Relaxed crystal structures

ScCo3Si2 (P6/mmm), relaxed in r2SCAN:
{"group": "P6/mmm", "cell": {"a": 4.992, "c": 3.496}, "sites": [["Sc", "1a", 0, 0, 0], ["Co", "3g", 0.5, 0, 0.5], ["Si", "2c", "1/3", "2/3", 0]]}

ThCo3Si2 (P6/mmm), relaxed in r2SCAN:
{"group": "P6/mmm", "cell": {"a": 5.265, "c": 3.525}, "sites": [["Th", "1a", 0, 0, 0], ["Co", "3g", 0.5, 0, 0.5], ["Si", "2c", "1/3", "2/3", 0]]}

YCo3Si2 (P6/mmm), no spin, relaxed in r2SCAN:
{"group": "P6/mmm", "cell": {"a": 5.159, "c": 3.477}, "sites": [["Y", "1a", 0, 0, 0], ["Co", "3g", 0.5, 0, 0.5], ["Si", "2c", "1/3", "2/3", 0]]}

YRu3Si2 (P6/mmm), relaxed in PBEsol:
{"group": "P6/mmm", "cell": {"a": 5.465, "c": 3.641}, "sites": [["Y", "1a", 0, 0, 0], ["Ru", "3g", 0.5, 0, 0.5], ["Si", "2c", "1/3", "2/3", 0]]}

ThRu3Si2 (P6/mmm), relaxed in r2SCAN:
{"group": "P6/mmm", "cell": {"a": 5.635, "c": 3.57}, "sites": [["Th", "1a", 0, 0, 0], ["Ru", "3g", 0.5, 0, 0.5], ["Si", "2c", "1/3", "2/3", 0]]}

SmRh3Si2 (P6/mmm), relaxed in r2SCAN:
{"group": "P6/mmm", "cell": {"a": 5.536, "c": 3.639}, "sites": [["Sm", "1a", 0, 0, 0], ["Rh", "3g", 0.5, 0, 0.5], ["Si", "2c", "1/3", "2/3", 0]]}

ScRh3Si2 (P6/mmm), relaxed in r2SCAN:
{"group": "P6/mmm", "cell": {"a": 5.402, "c": 3.631}, "sites": [["Sc", "1a", 0, 0, 0], ["Rh", "3g", 0.5, 0, 0.5], ["Si", "2c", "1/3", "2/3", 0]]}
